Relaxed structures: Fm-3m Pt(110) on I4/mcm V5Si3(110)

8 cells of Pt(110) on 3 of V5Si3(110), with [1-1-1] along [1-1-1]; the film is strained by +3.2% and +2.8% in the plane and −2.7% along its normal. The learned potential PET-MAD placed the film on the substrate, for up to three pairs of terminations. DFT then relaxed up to 6 Å on each side of the interface, with the rest of the substrate held and the rest of the film rigid, and the same atoms of each slab alone.

The interface (Pt72Si36V60), relaxed in r2SCAN+rVV10:
168
Lattice="-2.3452 6.6044 0 -11.726 -6.6044 0 0 0 38.4" pbc="T T F"
Si -12.899 0.001 7.066
Si -10.555 -0.003 7.07
Si -8.208 0.001 7.066
Si -5.864 -0.003 7.07
Si -3.518 0.001 7.066
Si -1.174 -0.003 7.07
V -11.726 -4.631 8.096
Si -9.383 -3.303 8.054
V -11.726 -1.975 8.099
V -7.036 -1.975 8.099
V -9.38 1.973 8.096
V -4.69 1.973 8.096
Si -7.038 3.301 8.054
Si -2.347 3.301 8.054
V -4.691 4.629 8.099
V -9.379 -0.99 9.057
V -4.689 -0.99 9.057
V -11.726 0.989 9.06
V -7.035 0.989 9.06
V -2.345 0.989 9.06
V -2.344 5.614 9.057
V -10.547 -3.304 10.339
V -8.217 -3.302 10.336
V -8.202 3.3 10.339
V -5.872 3.302 10.336
V -3.511 3.3 10.339
V -1.181 3.302 10.336
Si -11.728 -5.496 10.371
Si -11.726 -1.11 10.372
Si -7.035 -1.11 10.372
Si -2.345 -1.11 10.372
Si -9.383 1.109 10.371
Si -4.692 1.109 10.371
V -9.38 -0.989 11.692
V -4.69 -0.989 11.692
V -11.726 0.99 11.693
V -7.036 0.99 11.693
V -2.345 0.99 11.693
V -2.345 5.616 11.692
Si -9.381 -3.302 12.551
Si -7.036 3.302 12.551
Si -2.345 3.302 12.551
V -11.726 -4.629 12.667
V -11.726 -1.976 12.667
V -7.036 -1.976 12.667
V -9.381 1.976 12.667
V -4.69 1.976 12.667
V -4.69 4.629 12.667
Si -12.899 0 13.66
Si -10.553 0 13.66
Si -8.208 0 13.66
Si -5.863 0 13.66
Si -3.518 0 13.66
Si -1.173 0 13.66
V -4.708 -1.968 14.607
V -7.063 1.98 14.637
V -2.329 1.968 14.606
V -2.319 4.625 14.637
V -9.391 -4.646 14.7
V -9.372 -1.958 14.701
Si -4.691 3.302 14.703
Si -11.688 -3.306 14.778
Si -7.075 -3.298 14.778
V -11.709 -5.641 15.637
V -7.053 -0.963 15.637
V -2.316 -1.028 15.597
V -4.72 1.029 15.597
V -11.736 -0.989 15.674
V -9.371 0.989 15.675
V -5.875 -3.262 16.942
Si -4.659 -1.067 16.854
Si -2.377 1.068 16.854
V -5.878 3.347 16.858
V -3.504 3.259 16.857
V -1.162 3.263 16.943
V -10.558 -3.322 17.025
V -8.206 -3.282 17.025
Si -11.675 1.087 17.05
Si -7.043 1.184 16.971
Si -2.339 5.422 16.972
Si -9.434 -1.087 17.051
V -11.73 -5.785 18.34
V -11.753 -1.082 18.336
V -2.318 -0.939 18.252
V -7.034 -0.817 18.339
V -4.719 0.941 18.252
V -9.357 1.084 18.335
Si -4.691 3.303 18.928
V -4.602 -1.868 19.088
V -2.435 1.872 19.086
Si -11.989 -3.509 19.204
Si -6.772 -3.093 19.204
V -6.914 2.074 19.327
V -2.469 4.533 19.328
V -9.746 -4.82 19.371
V -9.016 -1.784 19.372
Pt -5.704 -0.056 20.474
Pt -1.338 0.057 20.475
Pt -12.756 -0.35 20.558
Pt -8.358 0.356 20.558
Pt -7.919 -4.256 20.802
Pt -10.849 -2.339 20.803
Pt -4.076 2.129 20.879
Pt -5.309 4.47 20.882
Pt -5.622 -2.619 21.335
Pt -1.419 2.622 21.333
Pt -10.564 -4.73 21.998
Pt -8.204 -1.866 21.999
Pt -10.557 0.005 22.091
Pt -6.528 1.94 22.061
Pt -2.857 4.666 22.062
Pt -3.519 -0.001 22.207
Pt -5.916 -0.734 23.326
Pt -1.127 0.739 23.326
Pt -12.801 -0.679 23.422
Pt -8.314 0.687 23.422
Pt -8.188 -4.165 23.451
Pt -10.582 -2.431 23.451
Pt -3.508 2.425 23.467
Pt -5.881 4.181 23.469
Pt -8.209 3.287 24.632
Pt -1.182 3.323 24.631
Pt -10.617 -4.882 24.746
Pt -8.154 -1.716 24.746
Pt -5.911 1.672 24.716
Pt -3.479 4.937 24.716
Pt -10.558 0.004 24.791
Pt -3.522 0.002 24.806
Pt -8.212 -4.125 26.117
Pt -10.557 -2.473 26.117
Pt -12.902 -0.822 26.117
Pt -5.867 -0.822 26.117
Pt -8.212 0.829 26.117
Pt -1.176 0.829 26.117
Pt -3.522 2.48 26.117
Pt -5.867 4.131 26.117
Pt -10.554 -4.948 27.442
Pt -5.864 -3.297 27.442
Pt -8.209 -1.646 27.442
Pt -10.554 0.005 27.442
Pt -3.518 0.005 27.442
Pt -5.864 1.656 27.442
Pt -1.173 3.307 27.442
Pt -3.518 4.958 27.442
Pt -8.205 -4.12 28.761
Pt -10.55 -2.469 28.761
Pt -12.895 -0.818 28.761
Pt -5.859 -0.818 28.761
Pt -8.205 0.833 28.761
Pt -1.169 0.833 28.761
Pt -3.514 2.484 28.761
Pt -5.859 4.135 28.761
Pt -10.542 -4.945 30.278
Pt -12.887 -3.294 30.278
Pt -5.851 -3.294 30.278
Pt -8.196 -1.643 30.278
Pt -10.542 0.008 30.278
Pt -3.506 0.008 30.278
Pt -5.851 1.659 30.278
Pt -3.506 4.962 30.278
Pt -8.193 -4.12 31.354
Pt -10.538 -2.468 31.354
Pt -12.883 -0.817 31.354
Pt -5.848 -0.817 31.354
Pt -8.193 0.834 31.354
Pt -1.157 0.834 31.354
Pt -3.502 2.485 31.354
Pt -5.848 4.136 31.354

The strained slab of Fm-3m Pt(110) alone (Pt72), relaxed in r2SCAN+rVV10:
72
Lattice="-2.3452 6.6044 0 -11.726 -6.6044 0 0 0 24" pbc="T T F"
Pt -7.899 -4.319 6.774
Pt -10.245 -2.665 6.773
Pt -12.593 -1.012 6.773
Pt -5.555 -1.018 6.774
Pt -7.9 0.633 6.774
Pt -0.867 0.642 6.774
Pt -3.21 2.292 6.774
Pt -5.555 3.939 6.774
Pt -10.301 -5.104 7.798
Pt -12.646 -3.451 7.798
Pt -7.954 -1.806 7.797
Pt -10.301 -0.153 7.799
Pt -3.267 -0.149 7.798
Pt -5.609 1.497 7.796
Pt -7.953 3.146 7.796
Pt -3.267 4.806 7.799
Pt -8.205 -4.105 9.36
Pt -10.55 -2.453 9.36
Pt -12.895 -0.801 9.361
Pt -5.86 -0.8 9.36
Pt -8.205 0.849 9.361
Pt -1.17 0.851 9.361
Pt -3.516 2.503 9.361
Pt -5.86 4.155 9.36
Pt -10.578 -4.92 10.607
Pt -5.888 -3.268 10.606
Pt -8.232 -1.618 10.606
Pt -10.578 0.033 10.607
Pt -3.543 0.035 10.607
Pt -5.888 1.686 10.606
Pt -1.197 3.336 10.607
Pt -3.543 4.988 10.607
Pt -8.217 -4.128 12.005
Pt -10.562 -2.477 12.005
Pt -12.907 -0.826 12.005
Pt -5.872 -0.826 12.005
Pt -8.217 0.825 12.005
Pt -1.181 0.825 12.005
Pt -3.527 2.476 12.005
Pt -5.872 4.127 12.005
Pt -10.559 -4.952 13.331
Pt -5.869 -3.301 13.331
Pt -8.214 -1.65 13.331
Pt -10.559 0.001 13.331
Pt -3.523 0.001 13.331
Pt -5.869 1.652 13.331
Pt -1.178 3.303 13.331
Pt -3.523 4.955 13.331
Pt -8.21 -4.124 14.65
Pt -10.555 -2.473 14.65
Pt -12.9 -0.822 14.65
Pt -5.864 -0.822 14.65
Pt -8.21 0.829 14.65
Pt -1.174 0.829 14.65
Pt -3.519 2.48 14.65
Pt -5.864 4.131 14.65
Pt -10.546 -4.949 16.166
Pt -12.892 -3.298 16.166
Pt -5.856 -3.298 16.166
Pt -8.201 -1.647 16.166
Pt -10.546 0.005 16.166
Pt -3.511 0.005 16.166
Pt -5.856 1.656 16.166
Pt -3.511 4.958 16.166
Pt -8.198 -4.123 17.243
Pt -10.543 -2.472 17.243
Pt -12.888 -0.821 17.243
Pt -5.853 -0.821 17.243
Pt -8.198 0.83 17.243
Pt -1.162 0.83 17.243
Pt -3.507 2.481 17.243
Pt -5.852 4.132 17.243

The interface (Pt72Si36V60), relaxed in r2SCAN+rVV10:
168
Lattice="-2.3452 6.6044 0 -11.726 -6.6044 0 0 0 38.4" pbc="T T F"
Si -12.896 -0.003 6.941
Si -8.206 -0.003 6.941
Si -3.515 -0.003 6.941
V -11.723 -4.644 7.837
Si -9.377 -3.305 7.796
V -11.725 -1.967 7.842
V -7.035 -1.967 7.842
V -9.378 1.96 7.837
V -4.688 1.96 7.837
Si -7.032 3.3 7.796
Si -2.341 3.3 7.796
V -4.689 4.638 7.842
V -9.448 -0.988 8.829
V -4.757 -0.988 8.829
V -11.655 0.987 8.832
V -6.965 0.987 8.832
V -2.275 0.987 8.832
V -2.412 5.616 8.829
Si -11.679 -5.482 10.11
V -10.543 -3.287 10.061
V -8.216 -3.319 10.065
V -5.852 -3.287 10.061
Si -11.771 -1.124 10.11
Si -7.081 -1.124 10.11
Si -2.391 -1.124 10.11
Si -9.334 1.123 10.11
Si -4.643 1.123 10.11
V -5.871 3.285 10.065
V -3.507 3.318 10.061
V -1.181 3.285 10.065
V -9.393 -0.98 11.422
V -4.702 -0.98 11.422
V -11.713 0.982 11.422
V -7.023 0.982 11.422
V -2.332 0.982 11.422
V -2.357 5.624 11.422
Si -9.383 -3.301 12.28
Si -7.038 3.303 12.28
Si -2.348 3.303 12.28
V -11.726 -4.629 12.406
V -11.726 -1.976 12.406
V -7.036 -1.976 12.406
V -9.381 1.976 12.406
V -4.69 1.976 12.406
V -4.69 4.629 12.406
Si -12.899 0 13.398
Si -10.553 0 13.398
Si -8.208 0 13.398
Si -5.863 0 13.398
Si -3.518 0 13.398
Si -1.173 0 13.398
V -9.377 -4.628 14.368
V -9.364 -1.975 14.399
V -4.692 -1.969 14.392
V -7.051 1.97 14.403
V -2.36 1.981 14.365
V -2.341 4.627 14.36
Si -11.716 -3.305 14.484
Si -7.033 -3.303 14.521
Si -4.712 3.304 14.511
V -11.741 -5.604 15.344
V -11.728 -1.01 15.347
V -7.054 -0.991 15.386
V -2.345 -0.983 15.355
V -9.356 0.987 15.387
V -4.677 0.994 15.375
Si -11.719 1.078 16.627
Si -2.33 5.496 16.638
V -12.898 -3.281 16.675
V -10.556 -3.31 16.69
V -8.216 -3.3 16.734
Si -9.405 -1.111 16.732
Si -4.743 -1.097 16.69
Si -7.015 1.1 16.717
Si -2.357 1.155 16.673
V -8.212 3.288 16.734
V -5.854 3.315 16.746
V -3.527 3.321 16.71
V -11.784 -5.656 17.951
V -11.75 -0.974 18.002
V -2.392 -0.924 17.956
V -4.642 1.022 18.004
V -7.104 -0.96 18.083
V -9.382 0.895 18.172
V -9.513 -4.665 18.822
Si -11.711 -3.34 18.891
Si -7.074 -3.309 18.915
V -4.411 -1.888 18.937
V -2.289 4.649 18.898
V -2.263 2.023 18.968
V -7.04 2.079 18.954
Si -4.558 3.369 19.007
V -9.444 -1.923 19.057
Si -5.791 0.137 20
Si -11.11 -0.118 20.196
Si -11.464 -5.53 20.344
Pt -1.516 -0.385 20.267
Pt -8.153 -0.043 20.435
Pt -6.161 -2.072 20.74
Pt -3.738 1.011 20.724
Pt -10.019 1.856 20.713
Pt -12.389 -2.073 20.814
Pt -5.911 3.145 20.938
Pt -10.118 -3.576 20.986
Pt -3.203 3.697 21.103
Pt -1.13 2.027 22.038
Pt -10.15 -1.05 22.134
Pt -3.311 -1.145 22.221
Pt -12.617 0.36 22.189
Pt -5.894 0.605 22.291
Pt -8.068 -2.698 22.449
Pt -8.019 2.305 22.366
Pt -12.776 -2.091 23.508
Pt -0.965 -0.393 23.466
Pt -3.378 1.338 23.493
Pt -10.457 -3.688 23.629
Pt -5.677 -1.846 23.573
Pt -8.065 -0.227 23.623
Pt -10.382 1.373 23.58
Pt -5.596 3.081 23.584
Pt -3.326 3.807 24.831
Pt -10.411 -1.149 24.866
Pt -3.305 -1.122 24.913
Pt -12.757 0.443 24.893
Pt -5.665 0.556 24.943
Pt -1.051 2.113 24.859
Pt -8.054 -2.771 25.005
Pt -8.037 2.205 24.97
Pt -10.38 -3.618 26.282
Pt -12.725 -1.967 26.282
Pt -5.689 -1.967 26.282
Pt -8.034 -0.315 26.282
Pt -0.999 -0.315 26.282
Pt -10.38 1.336 26.282
Pt -3.344 1.336 26.282
Pt -5.689 2.987 26.282
Pt -8.031 -2.79 27.608
Pt -10.376 -1.139 27.608
Pt -3.341 -1.139 27.608
Pt -12.721 0.512 27.608
Pt -5.686 0.512 27.608
Pt -8.031 2.163 27.608
Pt -0.995 2.163 27.608
Pt -3.341 3.814 27.608
Pt -10.372 -3.613 28.927
Pt -12.717 -1.962 28.927
Pt -5.682 -1.962 28.927
Pt -8.027 -0.311 28.927
Pt -0.991 -0.311 28.927
Pt -10.372 1.34 28.927
Pt -3.337 1.34 28.927
Pt -5.682 2.991 28.927
Pt -8.019 -2.787 30.443
Pt -10.364 -1.136 30.443
Pt -3.328 -1.136 30.443
Pt -12.709 0.515 30.443
Pt -5.673 0.515 30.443
Pt -8.019 2.166 30.443
Pt -0.983 2.166 30.443
Pt -3.328 3.817 30.443
Pt -10.36 -3.613 31.52
Pt -12.705 -1.962 31.52
Pt -5.67 -1.962 31.52
Pt -8.015 -0.311 31.52
Pt -0.979 -0.311 31.52
Pt -10.36 1.341 31.52
Pt -3.325 1.341 31.52
Pt -5.67 2.992 31.52

The interface (Pt72Si36V60), relaxed in r2SCAN+rVV10:
168
Lattice="-2.3452 6.6044 0 -11.726 -6.6044 0 0 0 38.4" pbc="T T F"
Si -9.375 -3.303 7.166
Si -7.03 3.301 7.166
Si -2.34 3.301 7.166
V -11.721 -4.564 7.306
V -11.722 -2.036 7.308
V -7.032 -2.036 7.308
V -9.376 2.041 7.306
V -4.686 2.041 7.306
V -4.687 4.568 7.308
V -9.382 -1.027 8.264
V -4.692 -1.027 8.264
V -11.722 1.025 8.263
V -7.032 1.025 8.263
V -2.342 1.024 8.263
V -2.347 5.577 8.264
Si -11.724 -5.483 9.512
V -10.547 -3.302 9.463
V -8.216 -3.303 9.467
Si -11.729 -1.122 9.513
Si -7.039 -1.122 9.513
Si -2.349 -1.122 9.513
Si -9.379 1.121 9.512
Si -4.688 1.121 9.512
V -8.202 3.302 9.463
V -5.87 3.301 9.467
V -3.511 3.302 9.463
V -1.18 3.301 9.467
V -9.382 -0.982 10.814
V -4.692 -0.982 10.814
V -11.725 0.984 10.814
V -7.035 0.984 10.814
V -2.344 0.984 10.814
V -2.346 5.623 10.814
Si -9.385 -3.301 11.679
Si -7.04 3.303 11.679
Si -2.349 3.303 11.679
V -11.725 -4.623 11.817
V -11.729 -1.981 11.818
V -7.038 -1.981 11.818
V -9.38 1.982 11.817
V -4.69 1.982 11.817
V -4.693 4.623 11.818
Si -12.899 0 12.79
Si -10.553 0 12.79
Si -8.208 0 12.79
Si -5.863 0 12.79
Si -3.518 0 12.79
Si -1.173 0 12.79
V -9.381 -4.629 13.783
V -9.381 -1.976 13.783
V -4.69 -1.976 13.783
V -7.036 1.976 13.783
V -2.345 1.976 13.783
V -2.345 4.629 13.783
Si -11.726 -3.302 13.898
Si -7.036 -3.302 13.898
Si -4.69 3.302 13.898
V -11.718 -5.589 14.772
V -11.728 -0.984 14.763
V -7.045 -1.015 14.772
V -2.388 -0.973 14.793
V -9.38 0.984 14.763
V -4.649 0.973 14.793
V -12.905 -3.256 16.084
V -10.566 -3.3 16.087
V -8.199 -3.303 16.087
Si -4.752 -1.164 16.137
Si -9.382 -1.131 16.102
Si -11.728 1.132 16.102
Si -6.967 1.063 16.053
Si -2.287 1.164 16.136
V -8.206 3.256 16.085
V -5.872 3.3 16.066
V -3.512 3.305 16.067
Si -2.418 5.542 16.052
V -11.84 -0.968 17.348
V -9.272 0.968 17.349
V -2.409 -0.899 17.419
V -4.633 0.901 17.419
V -11.695 -5.605 17.463
V -7.071 -0.999 17.464
Si -4.694 3.303 18.164
Si -7.021 -3.42 18.269
Si -11.746 -3.184 18.268
V -6.959 1.97 18.261
V -2.429 4.635 18.26
V -9.479 -4.541 18.416
V -9.289 -2.063 18.416
V -4.702 -2.037 18.509
V -2.341 2.038 18.507
Si -10.557 0 19.06
Si -6.079 -0.133 19.624
Si -3.522 0.001 19.559
Si -0.967 0.136 19.622
Si -12.718 -0.975 19.882
Si -8.401 0.976 19.884
Pt -4.817 1.883 20.022
Pt -4.569 4.725 20.022
Pt -11.578 -4.372 20.231
Pt -7.195 -2.233 20.231
Pt -7.208 2.964 20.628
Pt -2.182 3.64 20.628
Pt -9.415 -0.918 20.815
Pt -11.704 0.917 20.813
Pt -4.611 -1.105 21.442
Pt -2.439 1.107 21.447
Pt -7.026 0.222 21.849
Pt -2.376 6.378 21.848
Pt -11.725 -1.841 21.921
Pt -9.402 1.845 21.918
Pt -9.395 -3.304 21.976
Pt -4.713 3.305 22.196
Pt -11.776 -4.266 23.197
Pt -7.026 -2.336 23.199
Pt -2.385 -0.873 23.294
Pt -4.686 0.877 23.292
Pt -7.075 2.59 23.335
Pt -2.347 4.015 23.332
Pt -9.425 -0.813 23.411
Pt -11.725 0.817 23.41
Pt -4.732 -1.584 24.544
Pt -2.345 1.588 24.544
Pt -11.78 -1.711 24.645
Pt -7.063 0.029 24.613
Pt -9.374 1.715 24.643
Pt -2.362 6.578 24.613
Pt -9.405 -3.3 24.663
Pt -4.713 3.304 24.737
Pt -11.748 -4.125 26.021
Pt -7.058 -2.474 26.021
Pt -9.403 -0.823 26.021
Pt -2.368 -0.823 26.021
Pt -11.748 0.828 26.021
Pt -4.713 0.828 26.021
Pt -7.058 2.479 26.021
Pt -2.368 4.13 26.021
Pt -9.4 -3.298 27.347
Pt -11.745 -1.647 27.347
Pt -4.709 -1.647 27.347
Pt -7.055 0.004 27.347
Pt -0.019 0.004 27.347
Pt -9.4 1.655 27.347
Pt -2.364 1.655 27.347
Pt -4.709 3.307 27.347
Pt -11.741 -4.121 28.666
Pt -7.051 -2.47 28.666
Pt -9.396 -0.819 28.666
Pt -2.36 -0.819 28.666
Pt -11.741 0.832 28.666
Pt -4.705 0.832 28.666
Pt -7.051 2.483 28.666
Pt -2.36 4.135 28.666
Pt -9.387 -3.295 30.182
Pt -11.733 -1.643 30.182
Pt -4.697 -1.643 30.182
Pt -7.042 0.008 30.182
Pt -0.007 0.008 30.182
Pt -9.387 1.659 30.182
Pt -2.352 1.659 30.182
Pt -4.697 3.31 30.182
Pt -11.729 -4.12 31.259
Pt -7.039 -2.469 31.259
Pt -9.384 -0.818 31.259
Pt -2.348 -0.818 31.259
Pt -11.729 0.833 31.259
Pt -4.694 0.833 31.259
Pt -7.039 2.484 31.259
Pt -2.348 4.135 31.259
